Relaxed structures from a DFT study of H at the Σ3 (111)[1-10] symmetric tilt grain boundary in bcc W

They can include metastable forms and reference structures, such as a clean host or a free molecule. Learned potentials proposed many of the starting structures, and made any amorphous part.

A periodic cell (1 H and 128 W atoms), relaxed in r2SCAN:
129
Lattice="12.676 0 0 0 12.676 0 0 0 12.676" pbc="T T T"
H 1.585 0 0.786
W 1.584 1.639 1.609
W 4.757 1.588 1.582
W 7.923 1.585 1.579
W 11.088 1.588 1.582
W 1.584 4.758 1.582
W 4.755 4.755 1.58
W 7.922 4.754 1.58
W 11.09 4.756 1.58
W 1.584 7.918 1.582
W 4.755 7.92 1.58
W 7.922 7.922 1.58
W 11.09 7.921 1.58
W 1.585 11.037 1.609
W 4.757 11.088 1.582
W 7.922 11.091 1.579
W 11.088 11.088 1.582
W 3.178 0 3.174
W 6.34 0 3.163
W 9.505 0 3.164
W 12.667 0 3.174
W 3.174 3.177 3.172
W 6.339 3.17 3.165
W 9.506 3.17 3.165
W 12.671 3.177 3.172
W -0.001 6.338 3.167
W 3.17 6.338 3.167
W 6.339 6.338 3.165
W 9.506 6.338 3.165
W 3.174 9.499 3.172
W 6.339 9.506 3.166
W 9.506 9.506 3.165
W 12.671 9.499 3.172
W 7.922 1.585 4.748
W 7.922 4.754 4.749
W 7.923 7.922 4.749
W 7.922 11.091 4.748
W 1.584 1.586 4.754
W 4.755 1.586 4.75
W 11.09 1.586 4.75
W 1.584 4.756 4.753
W 4.755 4.755 4.751
W 11.089 4.755 4.751
W 1.584 7.92 4.753
W 4.755 7.921 4.751
W 11.089 7.921 4.751
W 1.584 11.09 4.754
W 4.755 11.09 4.75
W 11.09 11.09 4.75
W 0 0 6.333
W 3.169 0 6.333
W 6.339 0 6.332
W 9.506 0 6.332
W -0.001 3.17 6.335
W 3.17 3.17 6.335
W 6.339 3.17 6.333
W 9.506 3.17 6.333
W -0.001 6.338 6.336
W 3.17 6.338 6.336
W 6.339 6.338 6.334
W 9.506 6.338 6.334
W -0.001 9.506 6.335
W 3.17 9.506 6.335
W 6.339 9.506 6.333
W 9.506 9.507 6.333
W 1.584 1.584 7.918
W 4.754 1.585 7.916
W 7.922 1.586 7.915
W 11.09 1.585 7.916
W 1.585 4.754 7.919
W 4.754 4.754 7.918
W 7.922 4.754 7.917
W 11.091 4.754 7.918
W 1.584 7.922 7.919
W 4.754 7.922 7.918
W 7.922 7.922 7.917
W 11.091 7.922 7.918
W 1.584 11.092 7.918
W 4.754 11.091 7.916
W 7.922 11.091 7.915
W 11.091 11.091 7.916
W 3.171 0 9.497
W 6.341 0 9.498
W 9.504 0 9.498
W 12.674 0 9.497
W 3.17 3.171 9.501
W 6.34 3.171 9.5
W 9.505 3.171 9.5
W 12.675 3.171 9.501
W 0 6.338 9.503
W 3.169 6.338 9.503
W 6.338 6.338 9.502
W 9.507 6.338 9.502
W -0.001 9.506 9.501
W 3.17 9.506 9.501
W 6.34 9.505 9.5
W 9.505 9.505 9.5
W 1.585 1.593 11.077
W 4.761 1.59 11.079
W 7.922 1.586 11.084
W 11.083 1.59 11.079
W 1.585 4.756 11.088
W 4.755 4.754 11.086
W 7.922 4.755 11.086
W 11.09 4.755 11.085
W 1.585 7.92 11.088
W 4.755 7.921 11.086
W 7.922 7.921 11.086
W 11.09 7.922 11.085
W 1.585 11.083 11.077
W 4.761 11.087 11.079
W 7.922 11.09 11.084
W 11.083 11.087 11.079
W 3.225 0 12.642
W 12.62 0 12.642
W 6.343 0 12.669
W 9.502 0 12.669
W 3.172 3.172 12.669
W 6.34 3.17 12.671
W 9.505 3.17 12.671
W 12.672 3.172 12.669
W 0 6.338 12.672
W 3.169 6.338 12.672
W 6.339 6.338 12.671
W 9.506 6.338 12.671
W 3.173 9.504 12.669
W 6.34 9.506 12.671
W 9.505 9.506 12.671
W 12.672 9.504 12.669

A periodic cell (1 H and 127 W atoms), relaxed in r2SCAN:
128
Lattice="12.676 0 0 0 12.676 0 0 0 12.676" pbc="T T T"
W 1.568 1.576 1.568
W 4.753 1.588 1.581
W 7.918 1.588 1.581
W 11.102 1.575 1.567
W 1.581 4.759 1.581
W 4.749 4.754 1.58
W 7.922 4.755 1.58
W 11.09 4.758 1.58
W 1.582 7.922 1.582
W 4.75 7.928 1.581
W 7.922 7.928 1.58
W 11.089 7.921 1.581
W 1.579 11.11 1.579
W 4.753 11.096 1.581
W 7.917 11.096 1.581
W 11.089 11.106 1.581
W 12.673 0.007 3.139
W 3.161 0.005 3.16
W 6.335 0.004 3.165
W 9.511 0.005 3.159
W 3.158 3.164 3.157
W 6.336 3.173 3.166
W 9.514 3.164 3.157
W 12.674 3.167 3.16
W 3.166 6.342 3.166
W 6.335 6.342 3.166
W 9.505 6.342 3.166
W 12.674 6.341 3.166
W 3.158 9.521 3.157
W 6.336 9.512 3.166
W 9.514 9.521 3.157
W 12.674 9.514 3.163
W 4.749 1.586 4.749
W 7.922 1.586 4.748
W 1.581 4.755 4.748
W 4.75 4.755 4.749
W 7.922 4.754 4.749
W 11.091 4.754 4.748
W 1.581 7.929 4.748
W 4.75 7.928 4.75
W 7.922 7.927 4.749
W 11.091 7.928 4.749
W 4.749 11.098 4.748
W 7.922 11.098 4.748
W 1.581 1.588 4.753
W 11.09 1.587 4.752
W 1.581 11.096 4.753
W 11.09 11.095 4.753
W 3.166 0.005 6.336
W 6.336 0.005 6.335
W 9.506 0.004 6.334
W 12.674 0.004 6.335
W 3.166 3.173 6.335
W 6.336 3.174 6.335
W 9.505 3.173 6.335
W 12.674 3.173 6.335
W 3.168 6.342 6.335
W 6.336 6.342 6.335
W 9.504 6.342 6.335
W 12.674 6.341 6.335
W 3.166 9.512 6.335
W 6.336 9.511 6.335
W 9.506 9.512 6.335
W 12.674 9.512 6.335
W 1.582 1.588 7.918
W 4.75 1.587 7.922
W 7.923 1.586 7.921
W 11.09 1.588 7.917
W 1.58 4.755 7.922
W 4.75 4.755 7.92
W 7.922 4.755 7.92
W 11.092 4.754 7.922
W 1.581 7.928 7.921
W 4.75 7.928 7.921
W 7.921 7.927 7.921
W 11.09 7.928 7.921
W 1.582 11.096 7.918
W 4.749 11.098 7.921
W 7.923 11.098 7.921
W 11.091 11.096 7.917
W 3.161 0.006 9.51
W 6.336 0.005 9.505
W 9.511 0.006 9.51
W 12.674 0.008 9.529
W 3.158 3.164 9.513
W 6.336 3.173 9.504
W 9.514 3.164 9.512
W 12.674 3.167 9.51
W 3.167 6.342 9.504
W 6.336 6.342 9.504
W 9.505 6.342 9.504
W 12.674 6.341 9.505
W 3.158 9.521 9.512
W 6.336 9.512 9.505
W 9.514 9.521 9.513
W 12.674 9.514 9.506
W 1.571 1.577 11.101
W 4.754 1.588 11.089
W 7.919 1.588 11.089
W 11.103 1.575 11.102
W 1.581 4.759 11.09
W 4.749 4.755 11.091
W 7.923 4.754 11.09
W 11.091 4.758 11.089
W 1.582 7.922 11.089
W 4.75 7.928 11.089
W 7.922 7.928 11.089
W 11.09 7.921 11.089
W 1.58 11.109 11.092
W 4.754 11.096 11.089
W 7.919 11.096 11.089
W 11.093 11.109 11.091
H 0.033 11.394 12.622
W 3.142 0.008 12.673
W 6.336 0.004 12.673
W 9.53 0.006 12.673
W 12.675 3.147 12.673
W 3.161 3.167 12.673
W 6.336 3.173 12.673
W 9.511 3.166 12.673
W 3.167 6.341 12.673
W 6.336 6.341 12.673
W 9.505 6.34 12.673
W 12.674 6.341 12.673
W 3.164 9.515 12.673
W 6.336 9.512 12.673
W 9.507 9.514 12.673
W 12.673 9.52 12.674

A periodic cell (1 H and 120 W atoms), relaxed in r2SCAN with the first 20 atoms held:
121
Lattice="8.9633 0 0 4.4816 7.7624 0 0 0 28.1601" pbc="T T T"
W 0 0 0
W 4.482 0 0
W 2.241 3.881 0
W 6.722 3.881 0
W 4.482 2.587 1.243
W 8.963 2.587 1.243
W 6.722 6.469 1.243
W 11.204 6.469 1.243
W 2.241 1.294 1.998
W 6.722 1.294 1.998
W 4.482 5.175 1.998
W 8.963 5.175 1.998
W 2.241 1.294 26.162
W 6.722 1.294 26.162
W 4.482 5.175 26.162
W 8.963 5.175 26.162
W 4.482 2.587 26.917
W 8.963 2.587 26.917
W 6.722 6.469 26.917
W 11.204 6.469 26.917
W 0 -0.001 2.9
W 2.241 3.88 2.899
W 6.723 3.88 2.899
W 8.964 7.762 2.9
W 4.482 2.586 3.86
W 8.964 2.586 3.86
W 6.723 6.467 3.86
W 11.205 6.467 3.86
W 2.242 1.291 4.747
W 6.723 1.291 4.747
W 4.483 5.172 4.746
W 8.964 5.172 4.746
W 2.242 3.877 5.655
W 6.724 3.877 5.655
W 4.483 7.758 5.655
W 8.964 7.758 5.655
W 4.483 2.584 6.586
W 8.965 2.584 6.586
W 6.724 6.465 6.586
W 11.206 6.465 6.584
W 2.242 1.29 7.489
W 6.724 1.289 7.49
W 4.482 5.171 7.488
W 8.965 5.171 7.49
W 2.242 3.878 8.42
W 6.725 3.877 8.42
W 4.483 7.759 8.419
W 8.965 7.759 8.419
W 4.484 2.583 9.327
W 8.965 2.583 9.329
W 6.724 6.464 9.328
W 11.206 6.464 9.329
W 2.243 1.288 10.217
W 6.723 1.291 10.215
W 4.487 5.167 10.21
W 8.963 5.169 10.216
W 2.244 3.872 11.175
W 6.724 3.875 11.178
W 4.488 7.756 11.172
W 8.962 7.757 11.174
W 4.483 2.577 12.083
W 8.965 2.58 12.081
W 6.727 6.463 12.084
W 11.202 6.464 12.055
W 2.241 1.288 12.836
W 6.721 1.288 12.835
W 4.498 5.157 12.823
W 8.968 5.169 12.836
W 8.961 0.016 14.08
W 2.232 3.857 14.08
W 6.732 3.873 14.08
H 12.22 6.093 14.077
W 8.966 7.756 14.08
W 2.236 1.289 15.323
W 6.717 1.289 15.325
W 4.493 5.158 15.338
W 8.963 5.17 15.323
W 4.48 2.578 16.078
W 8.961 2.581 16.079
W 6.724 6.465 16.076
W 11.199 6.465 16.105
W 2.24 3.873 16.985
W 6.72 3.876 16.982
W 4.484 7.758 16.988
W 8.958 7.759 16.986
W 2.24 1.289 17.943
W 6.72 1.292 17.945
W 4.484 5.168 17.95
W 8.96 5.171 17.944
W 4.481 2.584 18.833
W 8.962 2.584 18.832
W 6.721 6.465 18.832
W 11.203 6.465 18.831
W 2.24 3.879 19.74
W 6.722 3.879 19.74
W 4.48 7.76 19.741
W 8.962 7.76 19.74
W 2.24 1.291 20.671
W 6.722 1.29 20.67
W 4.48 5.173 20.672
W 8.963 5.172 20.67
W 4.481 2.585 21.574
W 8.962 2.585 21.574
W 6.721 6.466 21.574
W 11.203 6.466 21.576
W 2.24 3.878 22.505
W 6.722 3.878 22.504
W 4.481 7.759 22.505
W 8.962 7.759 22.505
W 2.24 1.291 23.413
W 6.722 1.292 23.413
W 4.481 5.172 23.414
W 8.962 5.172 23.413
W 4.481 2.586 24.3
W 8.963 2.586 24.3
W 6.722 6.467 24.3
W 11.203 6.467 24.3
W 0 0 25.26
W 4.481 -0.001 25.26
W 2.24 3.88 25.261
W 6.722 3.881 25.261

A periodic cell (1 H and 120 W atoms), relaxed in r2SCAN with the first 20 atoms held:
121
Lattice="8.9633 0 0 4.4816 7.7624 0 0 0 28.1601" pbc="T T T"
W 0 0 0
W 4.482 0 0
W 2.241 3.881 0
W 6.722 3.881 0
W 4.482 2.587 1.243
W 8.963 2.587 1.243
W 6.722 6.469 1.243
W 11.204 6.469 1.243
W 2.241 1.294 1.998
W 6.722 1.294 1.998
W 4.482 5.175 1.998
W 8.963 5.175 1.998
W 2.241 1.294 26.162
W 6.722 1.294 26.162
W 4.482 5.175 26.162
W 8.963 5.175 26.162
W 4.482 2.587 26.917
W 8.963 2.587 26.917
W 6.722 6.469 26.917
W 11.204 6.469 26.917
W 6.72 3.879 2.898
W 11.201 3.879 2.897
W 8.96 7.76 2.899
W 13.442 7.76 2.898
W 4.477 2.582 3.858
W 8.958 2.582 3.858
W 6.717 6.464 3.858
W 11.199 6.464 3.858
W 2.234 1.287 4.744
W 6.716 1.286 4.745
W 4.475 5.167 4.744
W 8.957 5.167 4.744
W 6.714 3.872 5.652
W 11.197 3.872 5.653
W 8.955 7.753 5.652
W 13.437 7.752 5.653
W 4.472 2.577 6.583
W 8.954 2.577 6.582
W 6.713 6.459 6.581
W 11.195 6.459 6.583
W 2.229 1.282 7.485
W 6.711 1.282 7.485
W 4.47 5.163 7.489
W 8.952 5.164 7.486
W 6.708 3.869 8.414
W 11.19 3.87 8.416
W 13.432 7.749 8.417
W 8.949 7.75 8.413
W 4.467 2.571 9.325
W 8.95 2.573 9.322
W 6.708 6.454 9.325
W 11.189 6.456 9.327
W 2.222 1.283 10.208
W 6.713 1.28 10.213
W 4.462 5.155 10.214
W 8.947 5.156 10.211
W 6.7 3.854 11.164
W 11.189 3.866 11.165
W 8.968 7.747 11.151
W 13.425 7.742 11.174
W 4.474 2.574 12.082
W 8.945 2.576 12.077
W 6.659 6.407 12.053
W 11.185 6.451 12.082
W 2.207 1.31 12.833
W 6.718 1.28 12.832
W 4.454 5.147 12.844
W 8.953 5.135 12.828
H 7.899 7.61 12.77
W 6.719 3.882 14.083
W 11.197 3.877 14.07
W 4.488 7.748 14.083
W 4.555 0.002 14.205
W 2.265 1.293 15.331
W 6.75 1.3 15.323
W 4.501 5.181 15.333
W 8.979 5.186 15.322
W 4.505 2.598 16.088
W 8.985 2.593 16.078
W 6.737 6.471 16.091
W 11.229 6.471 16.094
W 0.02 0.008 16.989
W 4.503 0.006 17.012
W 2.257 3.884 16.982
W 6.744 3.884 16.988
W 2.258 1.299 17.949
W 6.741 1.299 17.948
W 8.98 5.178 17.947
W 4.5 5.179 17.952
W 4.496 2.595 18.837
W 8.98 2.593 18.835
W 6.738 6.473 18.837
W 11.222 6.47 18.838
W 0.014 0.006 19.743
W 4.497 0.005 19.747
W 2.255 3.886 19.742
W 6.738 3.886 19.743
W 2.253 1.296 20.674
W 6.735 1.297 20.674
W 4.495 5.178 20.675
W 8.976 5.179 20.674
W 4.492 2.591 21.576
W 8.974 2.59 21.576
W 6.732 6.471 21.576
W 11.215 6.471 21.576
W 0.008 0.001 22.508
W 4.49 0.001 22.509
W 2.249 3.882 22.507
W 6.731 3.882 22.507
W 2.247 1.295 23.414
W 6.729 1.295 23.414
W 4.488 5.176 23.414
W 8.97 5.176 23.414
W 4.486 2.589 24.302
W 8.968 2.589 24.302
W 6.727 6.47 24.301
W 11.209 6.469 24.302
W 0.002 0.001 25.261
W 4.484 0.001 25.261
W 2.243 3.882 25.261
W 6.725 3.882 25.261

A periodic cell (1 H and 120 W atoms), relaxed in r2SCAN with the first 20 atoms held:
121
Lattice="8.9633 0 0 4.4816 7.7624 0 0 0 28.1601" pbc="T T T"
W 0 0 0
W 4.482 0 0
W 2.241 3.881 0
W 6.722 3.881 0
W 4.482 2.587 1.243
W 8.963 2.587 1.243
W 6.722 6.469 1.243
W 11.204 6.469 1.243
W 2.241 1.294 1.998
W 6.722 1.294 1.998
W 4.482 5.175 1.998
W 8.963 5.175 1.998
W 2.241 1.294 26.162
W 6.722 1.294 26.162
W 4.482 5.175 26.162
W 8.963 5.175 26.162
W 4.482 2.587 26.917
W 8.963 2.587 26.917
W 6.722 6.469 26.917
W 11.204 6.469 26.917
W 2.242 3.88 2.9
W 6.723 3.88 2.9
W 4.482 7.761 2.9
W 8.964 7.761 2.9
W 4.483 2.585 3.86
W 8.964 2.585 3.86
W 6.723 6.466 3.859
W 11.205 6.466 3.859
W 2.242 1.29 4.748
W 6.724 1.29 4.748
W 4.483 5.171 4.748
W 8.965 5.171 4.748
W 2.243 3.876 5.654
W 6.724 3.876 5.655
W 4.483 7.757 5.655
W 8.965 7.757 5.655
W 4.484 2.583 6.587
W 8.966 2.583 6.586
W 6.725 6.464 6.587
W 11.207 6.464 6.587
W 2.243 1.288 7.488
W 6.725 1.288 7.488
W 4.484 5.169 7.489
W 8.965 5.169 7.488
W 2.244 3.876 8.42
W 6.725 3.876 8.42
W 4.485 7.757 8.42
W 8.966 7.757 8.421
W 4.485 2.58 9.327
W 8.967 2.581 9.326
W 6.727 6.462 9.327
W 11.207 6.462 9.327
W 2.245 1.286 10.215
W 6.726 1.286 10.215
W 4.486 5.167 10.218
W 8.967 5.167 10.216
W 2.247 3.873 11.172
W 6.725 3.873 11.173
W 4.485 7.75 11.171
W 8.969 7.753 11.178
W 4.486 2.576 12.083
W 8.967 2.577 12.075
W 6.729 6.459 12.083
W 11.208 6.458 12.08
W 2.241 1.284 12.826
W 6.734 1.284 12.834
W 4.486 5.165 12.837
W 8.97 5.159 12.833
W 2.241 3.874 14.069
W 6.714 3.877 14.063
W 4.482 7.755 14.064
W 8.969 7.757 14.079
W 2.267 1.28 15.307
W 6.705 1.291 15.311
W 4.466 5.177 15.321
W 8.955 5.188 15.315
W 9.017 2.586 15.965
W 4.477 2.587 16.073
W 6.714 6.471 16.061
W 11.197 6.468 16.065
W 6.682 3.926 16.96
W 11.198 3.88 16.975
W 4.482 7.756 16.968
W 8.952 7.755 16.98
H 7.877 2.555 17.373
W 2.234 1.295 17.928
W 4.467 5.181 17.94
W 8.962 5.178 17.932
W 6.681 1.253 17.951
W 4.472 2.59 18.828
W 6.715 6.471 18.828
W 11.197 6.46 18.831
W 8.987 2.589 18.862
W 8.958 0.001 19.735
W 6.713 3.886 19.74
W 11.204 3.883 19.742
W 8.953 7.76 19.736
W 2.237 1.294 20.669
W 6.718 1.294 20.671
W 4.478 5.175 20.669
W 8.958 5.175 20.67
W 4.478 2.586 21.572
W 8.959 2.588 21.58
W 6.718 6.468 21.571
W 11.199 6.469 21.573
W 6.718 3.88 22.504
W 11.202 3.88 22.505
W 8.96 7.761 22.502
W 13.442 7.76 22.503
W 2.238 1.292 23.412
W 6.72 1.293 23.413
W 4.479 5.174 23.412
W 8.96 5.174 23.412
W 4.479 2.587 24.3
W 8.961 2.587 24.302
W 6.72 6.468 24.3
W 11.202 6.468 24.3
W -0.001 -0.001 25.26
W 4.48 0 25.26
W 2.24 3.881 25.261
W 6.721 3.882 25.26

A periodic cell (1 H and 120 W atoms), relaxed in r2SCAN with the first 20 atoms held:
121
Lattice="8.9633 0 0 4.4816 7.7624 0 0 0 28.1601" pbc="T T T"
W 0 0 0
W 4.482 0 0
W 2.241 3.881 0
W 6.722 3.881 0
W 4.482 2.587 1.243
W 8.963 2.587 1.243
W 6.722 6.469 1.243
W 11.204 6.469 1.243
W 2.241 1.294 1.998
W 6.722 1.294 1.998
W 4.482 5.175 1.998
W 8.963 5.175 1.998
W 2.241 1.294 26.162
W 6.722 1.294 26.162
W 4.482 5.175 26.162
W 8.963 5.175 26.162
W 4.482 2.587 26.917
W 8.963 2.587 26.917
W 6.722 6.469 26.917
W 11.204 6.469 26.917
W 2.241 3.88 2.899
W 6.723 3.88 2.9
W 4.482 7.761 2.899
W 8.963 7.761 2.899
W 4.482 2.585 3.859
W 8.964 2.585 3.859
W 6.723 6.466 3.859
W 11.204 6.466 3.859
W 2.241 1.29 4.747
W 6.723 1.29 4.746
W 4.482 5.171 4.747
W 8.964 5.171 4.747
W 2.242 3.876 5.653
W 6.723 3.876 5.654
W 4.483 7.757 5.653
W 8.964 7.757 5.653
W 4.483 2.583 6.585
W 8.964 2.583 6.585
W 6.724 6.464 6.585
W 11.205 6.464 6.585
W 2.241 1.288 7.488
W 6.723 1.288 7.486
W 4.482 5.17 7.487
W 8.964 5.17 7.486
W 2.242 3.876 8.419
W 6.723 3.877 8.418
W 4.484 7.757 8.417
W 8.963 7.758 8.418
W 4.483 2.582 9.326
W 8.964 2.583 9.325
W 6.724 6.461 9.325
W 11.205 6.461 9.324
W 2.242 1.286 10.216
W 6.724 1.286 10.206
W 4.483 5.167 10.214
W 8.964 5.168 10.211
W 2.243 3.869 11.173
W 6.722 3.872 11.175
W 4.484 7.754 11.167
W 8.963 7.756 11.17
W 4.482 2.58 12.08
W 8.965 2.581 12.077
W 6.723 6.457 12.079
W 11.204 6.457 12.071
W 2.241 1.281 12.835
W 6.728 1.276 12.813
W 4.478 5.17 12.834
W 8.968 5.17 12.825
W 2.237 3.874 14.074
W 6.716 3.877 14.078
W 4.492 7.756 14.056
W 8.961 7.751 14.072
W 2.246 1.291 15.319
W 6.702 1.325 15.284
W 8.94 5.144 15.311
W 4.488 5.156 15.32
W 11.175 6.373 16.018
W 4.48 2.58 16.08
W 8.966 2.583 16.08
W 6.726 6.457 16.067
H 7.261 0.215 16.632
W 2.236 3.865 16.988
W 6.719 3.88 16.99
W 4.547 7.744 16.985
W 8.953 7.749 16.976
W 2.251 1.29 17.946
W 4.477 5.168 17.939
W 8.962 5.168 17.938
W 6.701 1.328 17.983
W 4.474 2.588 18.839
W 8.964 2.583 18.832
W 6.726 6.464 18.833
W 11.203 6.461 18.834
W 6.721 3.883 19.744
W 11.201 3.881 19.742
W 4.481 7.76 19.74
W 8.963 7.758 19.74
W 2.24 1.29 20.672
W 6.721 1.292 20.68
W 4.481 5.174 20.672
W 8.964 5.173 20.669
W 4.479 2.586 21.578
W 8.962 2.585 21.575
W 6.721 6.467 21.574
W 11.203 6.468 21.575
W 2.24 3.879 22.506
W 6.722 3.879 22.506
W 4.481 7.76 22.506
W 8.962 7.759 22.505
W 2.24 1.292 23.414
W 6.722 1.291 23.417
W 4.481 5.173 23.413
W 8.962 5.173 23.413
W 4.481 2.587 24.302
W 8.963 2.586 24.301
W 6.722 6.468 24.301
W 11.204 6.467 24.301
W 0 -0.001 25.261
W 2.24 3.881 25.261
W 6.722 3.881 25.261
W 8.962 7.762 25.261

A periodic cell (1 H and 120 W atoms), relaxed in r2SCAN with the first 20 atoms held:
121
Lattice="8.9633 0 0 4.4816 7.7624 0 0 0 28.1601" pbc="T T T"
W 0 0 0
W 4.482 0 0
W 2.241 3.881 0
W 6.722 3.881 0
W 4.482 2.587 1.243
W 8.963 2.587 1.243
W 6.722 6.469 1.243
W 11.204 6.469 1.243
W 2.241 1.294 1.998
W 6.722 1.294 1.998
W 4.482 5.175 1.998
W 8.963 5.175 1.998
W 2.241 1.294 26.162
W 6.722 1.294 26.162
W 4.482 5.175 26.162
W 8.963 5.175 26.162
W 4.482 2.587 26.917
W 8.963 2.587 26.917
W 6.722 6.469 26.917
W 11.204 6.469 26.917
W 2.24 3.88 2.899
W 6.722 3.88 2.9
W 4.481 7.761 2.898
W 8.963 7.761 2.901
W 4.481 2.584 3.86
W 8.963 2.584 3.859
W 6.722 6.466 3.859
W 11.203 6.466 3.859
W 2.24 1.29 4.746
W 6.721 1.29 4.748
W 4.48 5.169 4.746
W 8.962 5.171 4.748
W 4.481 7.756 5.647
W 2.239 3.876 5.656
W 6.722 3.876 5.656
W 8.963 7.757 5.658
W 4.482 2.582 6.587
W 8.963 2.583 6.585
W 6.723 6.464 6.586
W 11.201 6.462 6.586
W 2.245 1.291 7.484
W 6.72 1.29 7.491
W 4.479 5.163 7.488
W 8.961 5.174 7.493
W 2.241 3.878 8.425
W 6.716 3.883 8.42
W 4.462 7.727 8.384
W 8.965 7.756 8.423
W 4.49 2.585 9.33
W 8.945 2.633 9.323
W 6.725 6.456 9.338
W 11.203 6.461 9.34
H 9.503 0.949 9.826
W 2.298 1.297 10.238
W 6.712 1.287 10.228
W 4.479 5.164 10.225
W 8.961 5.177 10.228
W 2.237 3.872 11.186
W 6.719 3.872 11.188
W 8.97 7.748 11.192
W 4.455 7.712 11.258
W 4.482 2.574 12.094
W 8.958 2.589 12.102
W 11.193 6.449 12.108
W 6.724 6.454 12.096
W 2.24 1.281 12.847
W 6.716 1.286 12.847
W 4.479 5.147 12.845
W 8.957 5.16 12.846
W 2.24 3.869 14.091
W 6.723 3.871 14.087
W 4.481 7.753 14.112
W 8.96 7.754 14.091
W 2.24 1.285 15.329
W 6.724 1.285 15.33
W 4.482 5.17 15.329
W 8.966 5.169 15.331
W 4.483 2.58 16.08
W 8.964 2.581 16.084
W 6.725 6.46 16.084
W 11.204 6.46 16.085
W 2.243 3.874 16.988
W 6.723 3.874 16.985
W 4.483 7.756 16.989
W 8.964 7.757 16.987
W 2.242 1.288 17.947
W 6.723 1.288 17.946
W 4.483 5.169 17.945
W 8.964 5.169 17.947
W 4.483 2.583 18.834
W 8.964 2.583 18.835
W 6.724 6.463 18.835
W 11.205 6.464 18.835
W 2.242 3.878 19.741
W 6.723 3.878 19.741
W 4.483 7.759 19.741
W 8.964 7.759 19.741
W 2.242 1.29 20.673
W 6.724 1.289 20.673
W 4.483 5.171 20.672
W 8.964 5.171 20.673
W 4.482 2.584 21.574
W 8.964 2.584 21.574
W 6.723 6.465 21.574
W 11.204 6.465 21.574
W 2.241 3.877 22.506
W 6.723 3.877 22.506
W 4.482 7.758 22.506
W 8.964 7.758 22.506
W 2.241 1.291 23.413
W 6.723 1.291 23.412
W 4.482 5.172 23.412
W 8.964 5.172 23.413
W 4.482 2.586 24.301
W 8.963 2.585 24.301
W 6.723 6.467 24.301
W 11.204 6.467 24.301
W 2.241 3.88 25.26
W 6.722 3.88 25.26
W 4.482 7.762 25.26
W 8.963 7.761 25.26

A periodic cell (1 H and 119 W atoms), relaxed in r2SCAN with the first 20 atoms held:
120
Lattice="8.9633 0 0 4.4816 7.7624 0 0 0 28.1601" pbc="T T T"
W 0 0 0
W 4.482 0 0
W 2.241 3.881 0
W 6.722 3.881 0
W 4.482 2.587 1.243
W 8.963 2.587 1.243
W 6.722 6.469 1.243
W 11.204 6.469 1.243
W 2.241 1.294 1.998
W 6.722 1.294 1.998
W 4.482 5.175 1.998
W 8.963 5.175 1.998
W 2.241 1.294 26.162
W 6.722 1.294 26.162
W 4.482 5.175 26.162
W 8.963 5.175 26.162
W 4.482 2.587 26.917
W 8.963 2.587 26.917
W 6.722 6.469 26.917
W 11.204 6.469 26.917
W 0 -0.001 2.921
W 2.241 3.881 2.92
W 6.723 3.881 2.918
W 8.963 7.761 2.921
W 4.481 2.587 3.876
W 8.963 2.587 3.876
W 6.723 6.468 3.877
W 11.204 6.467 3.879
W 2.241 1.292 4.782
W 6.722 1.294 4.781
W 4.483 5.172 4.782
W 8.962 5.173 4.782
W 0.003 0 5.694
W 2.24 3.876 5.695
W 6.723 3.879 5.694
W 8.961 7.761 5.694
W 4.481 2.586 6.637
W 8.964 2.586 6.636
W 6.723 6.468 6.636
W 11.206 6.468 6.625
W 6.722 1.292 7.534
W 4.482 5.173 7.533
W 8.963 5.174 7.535
W 2.241 1.292 7.55
W 6.723 3.88 8.484
W 11.203 3.884 8.476
W 4.48 7.761 8.479
W 8.966 7.759 8.476
W 4.474 2.581 9.386
W 8.97 2.581 9.388
W 6.722 6.474 9.388
W 11.206 6.469 9.389
W 2.255 1.299 10.303
W 6.715 1.306 10.277
W 4.49 5.158 10.275
W 8.954 5.167 10.277
W 0.022 0.009 11.238
W 4.452 0.008 11.245
W 2.236 3.847 11.246
W 6.723 3.879 11.229
W 11.204 6.464 12.143
W 9.079 2.533 12.272
W 6.736 6.588 12.27
W 4.297 2.477 12.372
H 1.166 0.671 12.796
W 6.717 1.31 12.825
W 4.497 5.156 12.823
W 8.948 5.162 12.839
W 6.714 3.87 14.074
W 11.205 3.924 14.084
W 9.005 7.735 14.083
W 13.389 7.726 14.12
W 2.247 1.292 14.876
W 6.72 1.271 15.281
W 4.465 5.176 15.28
W 8.976 5.178 15.293
W 4.45 2.564 15.945
W 8.993 2.564 15.942
W 6.721 6.5 15.941
W 11.204 6.463 16.068
W 0.021 0.007 16.908
W 4.456 0.009 16.903
W 2.24 3.847 16.902
W 6.722 3.876 16.922
W 2.24 1.289 17.791
W 6.721 1.299 17.884
W 4.489 5.166 17.883
W 8.954 5.166 17.886
W 4.472 2.579 18.769
W 8.972 2.578 18.769
W 6.722 6.475 18.769
W 11.203 6.465 18.779
W 0.007 0.002 19.679
W 4.474 0.002 19.677
W 2.24 3.871 19.676
W 6.721 3.878 19.683
W 2.241 1.29 20.611
W 6.722 1.29 20.624
W 4.481 5.172 20.624
W 8.963 5.172 20.624
W 4.48 2.584 21.526
W 8.963 2.585 21.526
W 6.722 6.466 21.526
W 11.203 6.465 21.533
W 2.241 3.876 22.467
W 6.722 3.877 22.468
W 4.483 7.759 22.468
W 8.961 7.76 22.468
W 2.24 1.291 23.377
W 6.722 1.292 23.38
W 4.482 5.172 23.38
W 8.962 5.172 23.38
W 4.481 2.585 24.283
W 8.963 2.586 24.283
W 6.722 6.467 24.283
W 11.204 6.466 24.282
W 0 -0.001 25.239
W 2.241 3.88 25.24
W 6.722 3.88 25.241
W 8.963 7.762 25.239
